Relaxed structures from a DFT study of the coincidence interface of Ir(111) with N-terminated wurtzite AlN(000-1)

They can include metastable forms and reference structures, such as a clean host or a free molecule. Learned potentials proposed many of the starting structures, and made any amorphous part.

A periodic cell (Al36Ir68N36), relaxed in r2SCAN with the first 30 atoms held:
140
Lattice="8.1561 4.7089 0 -8.1561 4.7089 0 0 0 23.4527" pbc="T T T"
Ir -2.273 2.333 1.275
Ir 3.165 2.333 1.275
Ir 0.44 2.362 1.275
Ir -6.345 4.703 1.264
Ir -3.61 4.707 1.275
Ir -0.908 4.703 1.264
Ir 1.828 4.707 1.275
Ir 4.53 4.703 1.264
Ir 7.265 4.707 1.275
Ir 0.446 7.042 1.275
Ir -2.278 7.071 1.275
Ir 3.159 7.071 1.275
N -0.908 1.564 21.624
N -3.626 3.134 21.633
N 1.811 3.134 21.633
N -3.626 6.273 21.624
N 1.811 6.273 21.624
N -0.908 7.843 21.633
N -6.345 4.703 21.719
N -0.908 4.703 21.719
N 4.53 4.703 21.719
Al -2.703 1.592 22.276
Al 2.735 1.592 22.276
Al 0.014 3.104 22.276
Al -2.753 4.704 22.276
Al 2.684 4.704 22.276
Al 8.121 4.704 22.276
Al 0.016 6.301 22.276
Al -2.704 7.813 22.276
Al 2.733 7.813 22.276
Ir -0.907 1.567 3.489
Ir 1.819 1.563 3.476
Ir -4.997 3.912 3.474
Ir -2.269 3.932 3.475
Ir 0.441 3.92 3.493
Ir 3.168 3.933 3.477
Ir 5.877 3.912 3.475
Ir -3.634 6.272 3.5
Ir -0.9 6.27 3.476
Ir 1.811 6.275 3.49
Ir 4.544 6.267 3.489
Ir 0.451 8.642 3.481
Ir 0.461 0.79 5.704
Ir -3.632 3.143 5.679
Ir -0.924 3.139 5.707
Ir 1.812 3.133 5.682
Ir 4.516 3.15 5.705
Ir -4.982 5.478 5.7
Ir -2.252 5.502 5.705
Ir 0.453 5.489 5.717
Ir 3.178 5.503 5.711
Ir 5.895 5.476 5.71
Ir -0.908 7.848 5.675
Ir 1.795 7.856 5.703
Ir -2.277 2.349 7.91
Ir 0.452 2.341 7.918
Ir 3.176 2.348 7.914
Ir -6.363 4.698 7.943
Ir -3.632 4.713 7.912
Ir -0.907 4.706 7.923
Ir 1.803 4.706 7.914
Ir 4.531 4.71 7.927
Ir 7.263 4.701 7.929
Ir -2.257 7.069 7.918
Ir 0.453 7.089 7.932
Ir 3.156 7.068 7.924
Ir 1.733 1.507 10.119
Ir -5.01 3.938 10.134
Ir -2.266 3.881 10.132
Ir 0.481 3.943 10.129
Ir 3.17 3.885 10.142
Ir 5.961 3.94 10.141
Ir -0.933 6.287 10.108
Ir 4.488 6.29 10.137
Ir -0.908 1.53 10.153
Ir -3.632 6.283 10.156
Ir 1.779 6.307 10.161
Ir 0.345 0.427 12.137
Ir -5.134 5.716 12.249
Ir 0.311 5.735 12.247
Ir 5.785 5.682 12.247
Ir -0.633 3.121 12.259
Ir 4.783 3.123 12.262
Ir -2.398 5.25 12.261
Ir 3.045 5.27 12.269
Ir 2.075 7.881 12.257
N -0.036 3.114 14.245
N 5.459 6.231 14.246
N 0.003 9.412 14.221
N 5.394 3.114 14.259
N -2.71 4.723 14.257
N 2.723 4.723 14.26
N -5.427 6.234 14.252
N 0.016 6.232 14.251
N 2.682 7.828 14.251
Al -3.624 3.119 14.703
Al 1.808 3.121 14.704
Al -0.911 7.83 14.699
Al -0.896 1.535 14.801
Al -6.364 4.695 14.79
Al -0.91 4.688 14.801
Al 4.526 4.693 14.802
Al -3.636 6.259 14.827
Al 1.805 6.262 14.825
N -3.629 3.123 16.642
N 1.808 3.124 16.644
N -0.912 7.831 16.644
N -0.907 1.551 16.704
N -6.351 4.694 16.693
N -0.909 4.693 16.698
N 4.527 4.695 16.699
N -3.631 6.262 16.718
N 1.808 6.266 16.716
Al 0.002 3.127 17.263
Al -2.721 4.685 17.266
Al 2.716 4.686 17.266
Al -5.453 6.265 17.265
Al -0.013 6.267 17.267
Al 5.43 6.266 17.262
Al -2.717 7.839 17.266
Al 2.721 7.842 17.265
Al -0.004 9.393 17.264
N -0.002 3.135 19.168
N -2.715 4.692 19.169
N 2.722 4.693 19.169
N -5.45 6.264 19.169
N -0.011 6.265 19.17
N 5.428 6.265 19.167
N -2.72 7.845 19.169
N 2.718 7.846 19.168
N 0.003 9.401 19.169
Al -0.909 1.559 19.733
Al -3.627 3.128 19.747
Al 1.809 3.129 19.747
Al -3.628 6.268 19.732
Al 1.81 6.269 19.732
Al -0.91 7.838 19.747
Al -6.347 4.698 19.769
Al -0.909 4.698 19.768
Al 4.529 4.699 19.768

A periodic cell (Al36Ir68N36), relaxed in r2SCAN with the first 30 atoms held:
140
Lattice="8.1561 4.7089 0 -8.1561 4.7089 0 0 0 23.4527" pbc="T T T"
Ir -2.273 2.333 1.275
Ir 3.165 2.333 1.275
Ir 0.44 2.362 1.275
Ir -6.345 4.703 1.264
Ir -3.61 4.707 1.275
Ir -0.908 4.703 1.264
Ir 1.828 4.707 1.275
Ir 4.53 4.703 1.264
Ir 7.265 4.707 1.275
Ir 0.446 7.042 1.275
Ir -2.278 7.071 1.275
Ir 3.159 7.071 1.275
N -0.908 1.564 21.624
N -3.626 3.134 21.633
N 1.811 3.134 21.633
N -3.626 6.273 21.624
N 1.811 6.273 21.624
N -0.908 7.843 21.633
N -6.345 4.703 21.719
N -0.908 4.703 21.719
N 4.53 4.703 21.719
Al -2.703 1.592 22.276
Al 2.735 1.592 22.276
Al 0.014 3.104 22.276
Al -2.753 4.704 22.276
Al 2.684 4.704 22.276
Al 8.121 4.704 22.276
Al 0.016 6.301 22.276
Al -2.704 7.813 22.276
Al 2.733 7.813 22.276
Ir -0.913 1.57 3.494
Ir 1.815 1.563 3.482
Ir -5.001 3.918 3.477
Ir -2.274 3.936 3.479
Ir 0.437 3.917 3.48
Ir 3.163 3.933 3.478
Ir 5.873 3.917 3.477
Ir -3.633 6.277 3.492
Ir -0.904 6.273 3.479
Ir 1.804 6.277 3.493
Ir 4.534 6.273 3.479
Ir 0.444 8.643 3.481
Ir 0.438 0.789 5.726
Ir -0.932 3.149 5.706
Ir 1.799 3.14 5.68
Ir 4.504 3.145 5.709
Ir -3.636 3.15 5.687
Ir -4.998 5.483 5.702
Ir -2.266 5.508 5.707
Ir 0.444 5.479 5.712
Ir 3.172 5.503 5.702
Ir 5.878 5.478 5.699
Ir -0.92 7.849 5.681
Ir 1.784 7.857 5.704
Ir -2.281 2.361 7.908
Ir 0.439 2.364 7.919
Ir 3.155 2.366 7.926
Ir -6.356 4.715 7.923
Ir -3.643 4.716 7.918
Ir -0.926 4.716 7.93
Ir 1.793 4.715 7.92
Ir 4.51 4.714 7.924
Ir 7.225 4.715 7.927
Ir -2.295 7.069 7.937
Ir 0.431 7.073 7.913
Ir 3.155 7.063 7.896
Ir -4.978 3.936 10.114
Ir -2.294 3.914 10.147
Ir 3.148 3.923 10.139
Ir 0.455 3.958 10.145
Ir 4.495 6.294 10.14
Ir 0.428 8.624 10.134
Ir -0.93 1.568 10.17
Ir 1.781 1.599 10.153
Ir 5.86 3.956 10.161
Ir -3.651 6.314 10.209
Ir -0.985 6.331 10.173
Ir 1.772 6.302 10.151
Ir 3.073 5.346 12.239
Ir 0.301 0.564 12.275
Ir -0.694 3.149 12.265
Ir -2.375 5.287 12.271
Ir -5.113 5.612 12.259
Ir 0.32 5.717 12.273
Ir 5.752 5.747 12.282
Ir 2.07 7.859 12.269
N 2.802 4.704 14.187
N -5.359 6.228 14.206
N -0.01 3.116 14.26
N -8.093 4.73 14.266
N -2.671 4.717 14.252
N 0.081 6.219 14.27
N 5.493 6.228 14.26
N -2.642 7.8 14.338
N 2.723 7.821 14.258
Al -3.587 3.121 14.714
Al 1.85 3.116 14.671
Al -0.865 7.823 14.73
Al -0.869 1.548 14.842
Al 4.61 4.62 14.767
Al -6.298 4.694 14.816
Al -0.873 4.692 14.818
Al 1.873 6.238 14.828
Al -3.556 6.299 14.805
N -3.593 3.121 16.648
N 1.846 3.121 16.622
N -0.876 1.55 16.727
N -6.305 4.696 16.704
N -0.877 4.693 16.71
N 4.559 4.694 16.689
N -3.602 6.249 16.718
N 1.856 6.251 16.714
N -0.834 7.83 16.681
Al -2.671 7.832 17.225
Al -5.398 3.126 17.268
Al 0.039 3.129 17.264
Al -2.693 4.686 17.27
Al 2.762 4.676 17.263
Al -5.409 6.268 17.266
Al 0.033 6.262 17.277
Al 5.453 6.257 17.265
Al 0.04 9.393 17.282
N -5.419 3.134 19.171
N 0.022 3.135 19.169
N -8.128 4.695 19.182
N -2.695 4.689 19.175
N 2.743 4.687 19.169
N -5.429 6.266 19.172
N 0.015 6.259 19.179
N 5.446 6.263 19.171
N -2.697 7.843 19.155
Al -0.891 1.559 19.731
Al -3.609 3.126 19.747
Al 1.828 3.127 19.749
Al -3.607 6.271 19.726
Al 1.831 6.264 19.734
Al -0.892 7.836 19.74
Al -6.325 4.699 19.77
Al -0.89 4.696 19.767
Al 4.551 4.691 19.761

A periodic cell (Al36Ir68N36), relaxed in r2SCAN with the first 30 atoms held:
140
Lattice="8.1561 4.7089 0 -8.1561 4.7089 0 0 0 23.4527" pbc="T T T"
Ir -2.273 2.332 1.275
Ir 3.165 2.332 1.275
Ir 0.44 2.362 1.275
Ir -6.345 4.703 1.264
Ir -3.609 4.706 1.275
Ir -0.908 4.703 1.264
Ir 1.828 4.706 1.275
Ir 4.53 4.703 1.264
Ir 7.265 4.706 1.275
Ir 0.446 7.041 1.275
Ir -2.278 7.071 1.275
Ir 3.159 7.071 1.275
N -0.908 1.564 21.624
N -3.626 3.134 21.633
N 1.811 3.134 21.633
N -3.626 6.273 21.624
N 1.811 6.273 21.624
N -0.908 7.842 21.633
N -6.345 4.703 21.719
N -0.908 4.703 21.719
N 4.53 4.703 21.719
Al -2.703 1.592 22.276
Al 2.735 1.592 22.276
Al 0.014 3.104 22.276
Al -2.753 4.704 22.276
Al 2.684 4.704 22.276
Al 8.122 4.704 22.276
Al 0.016 6.301 22.276
Al -2.704 7.813 22.276
Al 2.733 7.813 22.276
Ir -0.908 1.564 3.495
Ir 1.82 1.558 3.476
Ir -4.99 3.911 3.488
Ir -2.266 3.929 3.476
Ir 0.441 3.913 3.476
Ir 3.166 3.926 3.488
Ir 5.879 3.914 3.476
Ir -3.626 6.273 3.49
Ir -0.899 6.273 3.488
Ir 1.811 6.273 3.487
Ir 4.54 6.266 3.476
Ir 0.452 8.64 3.476
Ir 0.463 0.79 5.701
Ir -3.622 3.13 5.686
Ir -0.922 3.138 5.701
Ir 1.806 3.132 5.686
Ir 4.52 3.139 5.705
Ir -4.985 5.477 5.705
Ir -2.257 5.494 5.705
Ir 0.455 5.468 5.706
Ir 3.186 5.501 5.706
Ir 5.893 5.473 5.701
Ir -0.907 7.848 5.686
Ir 1.792 7.849 5.706
Ir -2.248 2.333 7.946
Ir 0.429 2.34 7.946
Ir 3.166 2.355 7.908
Ir -6.361 4.712 7.932
Ir -3.63 4.696 7.908
Ir -0.907 4.685 7.932
Ir 1.815 4.702 7.911
Ir 4.545 4.712 7.932
Ir 7.252 4.727 7.946
Ir -2.26 7.058 7.908
Ir 0.449 7.055 7.911
Ir 3.169 7.062 7.911
Ir 1.763 1.576 10.119
Ir -4.956 3.936 10.129
Ir -2.254 3.871 10.119
Ir 0.454 3.904 10.134
Ir 3.171 3.884 10.129
Ir 5.924 3.953 10.119
Ir -0.938 6.289 10.129
Ir 4.541 6.282 10.134
Ir 0.438 8.633 10.134
Ir -3.626 6.273 10.163
Ir 1.811 6.273 10.16
Ir 0.23 0.564 12.208
Ir -0.61 3.049 12.208
Ir 5.814 5.788 12.208
Ir 4.783 3.16 12.255
Ir 3.026 5.246 12.268
Ir -2.371 5.256 12.255
Ir -5.135 5.694 12.255
Ir 0.315 5.734 12.268
Ir 2.093 7.838 12.268
N -0.002 0.023 14.232
N -0.026 3.118 14.232
N 5.401 3.135 14.247
N -2.701 4.733 14.247
N -5.423 6.242 14.247
N 5.462 6.259 14.232
N 2.729 4.733 14.269
N 0.019 6.247 14.269
N 2.685 7.838 14.269
Al -3.623 3.137 14.704
Al 1.813 3.128 14.704
Al -0.913 7.844 14.704
Al -0.908 1.564 14.821
Al -6.358 4.703 14.789
Al -0.901 4.692 14.789
Al 4.536 4.715 14.789
Al -3.626 6.273 14.816
Al 1.811 6.273 14.835
N -3.626 3.134 16.644
N 1.811 3.133 16.644
N -0.909 7.843 16.644
N -0.908 1.564 16.712
N -6.351 4.704 16.692
N -0.905 4.698 16.692
N 4.533 4.708 16.692
N -3.626 6.273 16.71
N 1.811 6.273 16.723
Al 2.708 1.565 17.263
Al -5.433 3.142 17.264
Al 0.007 3.138 17.268
Al 5.441 3.141 17.263
Al -2.716 4.695 17.263
Al 2.722 4.694 17.264
Al -0.011 6.273 17.264
Al 5.428 6.277 17.268
Al -0.001 9.403 17.268
N -5.437 3.143 19.168
N 0.001 3.141 19.17
N 5.437 3.142 19.167
N -2.713 4.698 19.167
N 2.725 4.697 19.168
N -5.447 6.269 19.167
N -0.011 6.269 19.168
N 5.428 6.271 19.17
N 0.004 9.406 19.17
Al -0.908 1.564 19.734
Al -3.627 3.135 19.747
Al 1.812 3.133 19.747
Al -3.626 6.273 19.732
Al 1.811 6.273 19.731
Al -0.909 7.842 19.747
Al -6.345 4.703 19.77
Al -0.908 4.703 19.77
Al 4.53 4.703 19.77

A periodic cell (Al36Ir70N36), relaxed in r2SCAN with the first 30 atoms held:
142
Lattice="8.1561 4.7089 0 -8.1561 4.7089 0 0 0 23.4527" pbc="T T T"
Ir -2.273 2.333 1.275
Ir 3.165 2.333 1.275
Ir 0.44 2.362 1.275
Ir -6.345 4.703 1.264
Ir -3.609 4.707 1.275
Ir -0.908 4.703 1.264
Ir 1.828 4.707 1.275
Ir 4.53 4.703 1.264
Ir 7.265 4.707 1.275
Ir 0.446 7.042 1.275
Ir -2.278 7.071 1.275
Ir 3.159 7.071 1.275
N -0.908 1.564 21.624
N -3.626 3.134 21.633
N 1.811 3.134 21.633
N -3.626 6.273 21.624
N 1.811 6.273 21.624
N -0.908 7.843 21.633
N -6.345 4.703 21.719
N -0.908 4.703 21.719
N 4.53 4.703 21.719
Al -2.703 1.592 22.276
Al 2.735 1.592 22.276
Al 0.014 3.104 22.276
Al -2.753 4.704 22.276
Al 2.684 4.704 22.276
Al 8.121 4.704 22.276
Al 0.016 6.301 22.276
Al -2.704 7.813 22.276
Al 2.733 7.813 22.276
Ir -0.907 1.562 3.483
Ir 1.822 1.559 3.47
Ir -4.995 3.912 3.472
Ir -2.268 3.93 3.472
Ir 0.442 3.911 3.47
Ir 3.169 3.931 3.47
Ir 5.878 3.913 3.471
Ir -3.625 6.275 3.483
Ir -0.898 6.266 3.471
Ir 1.809 6.273 3.483
Ir 4.54 6.268 3.472
Ir 0.453 8.64 3.471
Ir 0.462 0.785 5.697
Ir -3.626 3.134 5.672
Ir -0.922 3.131 5.682
Ir 1.811 3.134 5.666
Ir 4.52 3.14 5.697
Ir -4.977 5.477 5.682
Ir -2.256 5.491 5.696
Ir 0.451 5.476 5.697
Ir 3.175 5.501 5.682
Ir 5.886 5.477 5.696
Ir -0.908 7.843 5.661
Ir 1.803 7.851 5.696
Ir 3.17 2.345 7.893
Ir -2.265 2.356 7.908
Ir 0.449 2.351 7.893
Ir -6.345 4.709 7.907
Ir -3.634 4.702 7.908
Ir -0.903 4.7 7.907
Ir 1.814 4.705 7.893
Ir 4.525 4.701 7.907
Ir 7.243 4.705 7.893
Ir -2.266 7.053 7.893
Ir 0.455 7.062 7.893
Ir 3.176 7.052 7.908
Ir -0.914 1.593 10.141
Ir 1.79 1.588 10.119
Ir -4.959 3.927 10.14
Ir -2.273 3.891 10.14
Ir 0.483 3.925 10.119
Ir 3.161 3.888 10.119
Ir 5.883 3.969 10.093
Ir -0.948 6.242 10.093
Ir -3.649 6.253 10.141
Ir 1.84 6.264 10.141
Ir 4.509 6.292 10.14
Ir 0.498 8.608 10.093
Ir -0.908 7.843 12.148
Ir 0.382 0.653 12.276
Ir -0.636 3.13 12.272
Ir 4.674 3.137 12.276
Ir -2.368 5.317 12.276
Ir 3.031 5.254 12.272
Ir 0.377 5.612 12.276
Ir -5.119 5.726 12.272
Ir 5.791 5.661 12.276
Ir 2.01 7.841 12.276
N 0.02 0.039 14.323
N -0.037 3.131 14.287
N 5.387 3.13 14.323
N -2.707 4.741 14.267
N 2.733 4.736 14.287
N -5.419 6.243 14.287
N 0.026 6.232 14.323
N 5.462 6.242 14.267
N 2.678 7.835 14.267
Al -3.626 3.134 14.706
Al 1.811 3.134 14.726
Al -6.335 4.703 14.834
Al -0.913 4.695 14.834
Al 4.525 4.712 14.834
Al -0.908 7.843 14.822
Al -0.91 1.573 14.856
Al -3.633 6.267 14.856
Al 1.82 6.27 14.856
N -0.909 1.566 16.745
N -3.626 3.134 16.652
N 1.811 3.134 16.668
N -6.341 4.701 16.728
N -0.911 4.701 16.728
N 4.53 4.708 16.728
N -3.627 6.27 16.745
N 1.814 6.273 16.745
N -0.908 7.843 16.71
Al 2.708 1.567 17.287
Al -5.428 3.139 17.286
Al 0.006 3.14 17.287
Al 5.431 3.14 17.297
Al -2.721 4.692 17.286
Al 2.719 4.694 17.287
Al -0.005 6.266 17.297
Al 5.426 6.28 17.286
Al 0.006 9.413 17.297
N -5.435 3.142 19.183
N 0.001 3.142 19.184
N 5.435 3.142 19.189
N -2.715 4.696 19.183
N 2.724 4.697 19.184
N -5.448 6.271 19.184
N -0.008 6.268 19.189
N 5.427 6.272 19.183
N 0.007 9.409 19.189
Al -0.908 1.566 19.741
Al -3.628 6.272 19.741
Al 1.813 6.273 19.741
Al -3.626 3.134 19.757
Al 1.811 3.134 19.756
Al -6.343 4.704 19.78
Al -0.908 4.702 19.78
Al 4.529 4.705 19.78
Al -0.908 7.843 19.756

A slab (Al36Ir69N36), relaxed in r2SCAN with the first 30 atoms held:
141
Lattice="8.1561 4.7089 0 -8.1561 4.7089 0 0 0 34.4557" pbc="T T F"
N -0.908 1.564 13.854
N -3.626 3.134 13.863
N 1.811 3.134 13.863
N -6.345 4.703 13.949
N -0.908 4.703 13.949
N 4.53 4.703 13.949
N -3.626 6.273 13.854
N 1.811 6.273 13.854
N -0.908 7.843 13.863
Al -2.703 1.592 14.506
Al 2.735 1.592 14.506
Al 0.014 3.104 14.506
Al -2.753 4.704 14.506
Al 2.684 4.704 14.506
Al 8.121 4.704 14.506
Al 0.016 6.301 14.506
Al -2.704 7.813 14.506
Al 2.733 7.813 14.506
Ir -6.345 4.703 16.946
Ir -0.908 4.703 16.946
Ir 4.53 4.703 16.946
Ir -2.273 2.333 16.958
Ir 3.165 2.333 16.958
Ir 0.44 2.362 16.958
Ir -3.61 4.707 16.958
Ir 1.828 4.707 16.958
Ir 7.265 4.707 16.958
Ir 0.446 7.042 16.958
Ir -2.278 7.071 16.958
Ir 3.159 7.071 16.958
N -0.001 3.133 6.753
N -2.721 4.703 6.753
N 2.716 4.703 6.753
N -5.438 6.274 6.753
N -0.001 6.274 6.753
N 5.436 6.274 6.753
N -2.72 7.842 6.753
N 2.718 7.842 6.753
N -0.003 9.412 6.753
Al -6.345 4.703 7.045
Al -0.908 4.703 7.045
Al 4.53 4.703 7.045
Al -0.908 1.564 7.056
Al -3.627 3.134 7.055
Al 1.811 3.134 7.055
Al -3.627 6.273 7.056
Al 1.811 6.273 7.056
Al -0.908 7.843 7.055
N -0.908 1.564 9.042
N -3.626 3.134 9.041
N 1.811 3.134 9.041
N -6.345 4.703 9.03
N -0.908 4.703 9.03
N 4.53 4.703 9.03
N -3.626 6.273 9.042
N 1.811 6.273 9.042
N -0.908 7.843 9.041
Al -0.003 3.137 9.496
Al 5.434 3.137 9.496
Al -2.717 4.703 9.496
Al 2.721 4.703 9.496
Al -5.441 6.27 9.496
Al -0.004 6.27 9.496
Al 5.434 6.27 9.496
Al 2.716 7.846 9.496
Al 0.002 9.412 9.496
N -5.443 3.141 11.437
N -0.005 3.141 11.437
N 5.432 3.141 11.437
N -2.712 4.703 11.437
N 2.726 4.703 11.437
N -5.444 6.266 11.437
N -0.006 6.266 11.437
N 5.431 6.266 11.437
N 0.007 9.411 11.437
Al -0.908 1.564 11.944
Al -3.627 3.134 11.949
Al 1.811 3.134 11.949
Al -3.626 6.273 11.944
Al 1.811 6.273 11.944
Al -0.908 7.843 11.949
Al -6.345 4.703 11.973
Al -0.908 4.703 11.973
Al 4.53 4.703 11.973
Ir -0.908 1.564 19.175
Ir 1.821 1.559 19.157
Ir -4.996 3.913 19.156
Ir -2.268 3.93 19.156
Ir 0.442 3.913 19.156
Ir 3.17 3.93 19.156
Ir 5.879 3.913 19.156
Ir -3.626 6.273 19.175
Ir -0.898 6.268 19.157
Ir 1.811 6.273 19.175
Ir 4.54 6.268 19.157
Ir 0.451 8.639 19.156
Ir 0.456 0.785 21.383
Ir -3.627 3.134 21.36
Ir -0.915 3.14 21.373
Ir 1.81 3.134 21.36
Ir 4.522 3.14 21.373
Ir -4.987 5.481 21.374
Ir -2.263 5.494 21.383
Ir 0.45 5.481 21.374
Ir 3.174 5.494 21.383
Ir 5.887 5.481 21.374
Ir -0.908 7.843 21.36
Ir 1.804 7.849 21.373
Ir -2.267 2.352 23.595
Ir 0.453 2.353 23.606
Ir 3.17 2.352 23.595
Ir -6.344 4.704 23.578
Ir -3.63 4.702 23.607
Ir -0.907 4.704 23.578
Ir 1.807 4.702 23.607
Ir 4.531 4.704 23.578
Ir 7.244 4.702 23.607
Ir -2.266 7.062 23.606
Ir 0.451 7.061 23.595
Ir 3.171 7.062 23.606
Ir -0.9 1.56 25.811
Ir 1.816 1.594 25.813
Ir -4.965 3.907 25.837
Ir -2.289 3.9 25.815
Ir 0.473 3.907 25.837
Ir 3.149 3.9 25.815
Ir 5.91 3.907 25.837
Ir -3.618 6.268 25.811
Ir -0.902 6.303 25.813
Ir 1.819 6.268 25.811
Ir 4.535 6.303 25.813
Ir 0.43 8.608 25.815
Ir 0.533 0.738 27.891
Ir -1.002 3.111 27.927
Ir 4.436 3.111 27.927
Ir -2.186 5.447 27.891
Ir 3.252 5.447 27.891
Ir -5.023 5.581 27.924
Ir 0.415 5.581 27.924
Ir 5.852 5.581 27.924
Ir 1.717 7.82 27.927

A slab (Al36Ir69N36, net moment 5.9 μB), relaxed in r2SCAN with the first 30 atoms held:
141
Lattice="8.1561 4.7089 0 -8.1561 4.7089 0 0 0 34.4557" pbc="T T F"
N -0.908 1.564 13.854
N -3.626 3.134 13.863
N 1.811 3.134 13.863
N -6.345 4.703 13.949
N -0.908 4.703 13.949
N 4.53 4.703 13.949
N -3.626 6.273 13.854
N 1.811 6.273 13.854
N -0.908 7.843 13.863
Al -2.703 1.592 14.506
Al 2.735 1.592 14.506
Al 0.014 3.104 14.506
Al -2.753 4.704 14.506
Al 2.684 4.704 14.506
Al 8.121 4.704 14.506
Al 0.016 6.301 14.506
Al -2.704 7.813 14.506
Al 2.733 7.813 14.506
Ir -6.345 4.703 16.946
Ir -0.908 4.703 16.946
Ir 4.53 4.703 16.946
Ir -2.273 2.333 16.958
Ir 3.165 2.333 16.958
Ir 0.44 2.362 16.958
Ir -3.61 4.707 16.958
Ir 1.828 4.707 16.958
Ir 7.265 4.707 16.958
Ir 0.446 7.042 16.958
Ir -2.278 7.071 16.958
Ir 3.159 7.071 16.958
N -2.718 1.568 6.565
N -5.436 6.277 6.565
N 0.001 6.277 6.565
N 0.001 3.136 6.7
N -2.719 4.707 6.7
N 2.718 4.707 6.7
N -2.718 7.845 6.7
N 2.719 7.845 6.7
N -0.001 9.415 6.7
Al -0.979 1.567 7.03
Al -3.588 3.074 7.029
Al 1.849 3.074 7.029
Al -6.307 4.77 7.021
Al -0.87 4.77 7.021
Al 4.568 4.77 7.021
Al -3.698 6.276 7.03
Al 1.74 6.276 7.03
Al -0.87 7.782 7.029
N -0.892 1.565 8.974
N -3.634 3.148 8.973
N 1.804 3.148 8.973
N -6.353 4.691 8.961
N -0.915 4.691 8.961
N 4.522 4.691 8.961
N -3.611 6.274 8.974
N 1.827 6.274 8.974
N -0.915 7.857 8.973
Al -0.003 3.139 9.515
Al 5.434 3.139 9.515
Al -2.715 4.704 9.515
Al 2.722 4.704 9.515
Al -5.441 6.271 9.475
Al -0.004 6.271 9.475
Al 5.434 6.271 9.475
Al 2.716 7.848 9.515
Al 0.003 9.413 9.515
N -5.443 3.142 11.426
N -0.005 3.142 11.426
N 5.432 3.142 11.426
N -2.711 4.703 11.426
N 2.726 4.703 11.426
N -5.444 6.267 11.405
N -0.006 6.267 11.405
N 5.431 6.267 11.405
N 0.008 9.412 11.426
Al -0.91 1.565 11.958
Al -3.625 3.132 11.963
Al 1.812 3.132 11.963
Al -6.344 4.706 11.991
Al -0.906 4.706 11.991
Al 4.531 4.706 11.991
Al -3.629 6.274 11.958
Al 1.809 6.274 11.958
Al -0.906 7.841 11.963
Ir -0.908 1.564 19.176
Ir 1.82 1.559 19.156
Ir -4.996 3.914 19.156
Ir -2.268 3.93 19.156
Ir 0.441 3.914 19.156
Ir 3.17 3.93 19.156
Ir 5.879 3.914 19.156
Ir -3.627 6.273 19.176
Ir -0.899 6.268 19.156
Ir 1.811 6.273 19.176
Ir 4.539 6.268 19.156
Ir 0.451 8.639 19.156
Ir 0.455 0.785 21.385
Ir -3.628 3.134 21.36
Ir -0.916 3.139 21.375
Ir 1.81 3.134 21.36
Ir 4.522 3.139 21.375
Ir -4.988 5.48 21.376
Ir -2.264 5.494 21.385
Ir 0.449 5.48 21.376
Ir 3.174 5.494 21.385
Ir 5.887 5.48 21.376
Ir -0.909 7.843 21.36
Ir 1.803 7.848 21.375
Ir -2.268 2.351 23.596
Ir 0.452 2.352 23.607
Ir 3.169 2.351 23.596
Ir -6.345 4.703 23.579
Ir -3.631 4.701 23.607
Ir -0.907 4.703 23.579
Ir 1.806 4.701 23.607
Ir 4.53 4.703 23.579
Ir 7.243 4.701 23.607
Ir -2.267 7.061 23.607
Ir 0.45 7.06 23.596
Ir 3.171 7.061 23.607
Ir -0.9 1.559 25.813
Ir 1.816 1.593 25.814
Ir -4.966 3.906 25.837
Ir -2.29 3.899 25.815
Ir 0.472 3.906 25.837
Ir 3.147 3.899 25.815
Ir 5.909 3.906 25.837
Ir -3.619 6.268 25.813
Ir -0.903 6.302 25.814
Ir 1.819 6.268 25.813
Ir 4.534 6.302 25.814
Ir 0.428 8.608 25.815
Ir 0.53 0.734 27.893
Ir -1.005 3.115 27.926
Ir 4.433 3.115 27.926
Ir -2.189 5.443 27.893
Ir 3.248 5.443 27.893
Ir -5.02 5.581 27.926
Ir 0.417 5.581 27.926
Ir 5.855 5.581 27.926
Ir 1.714 7.824 27.926
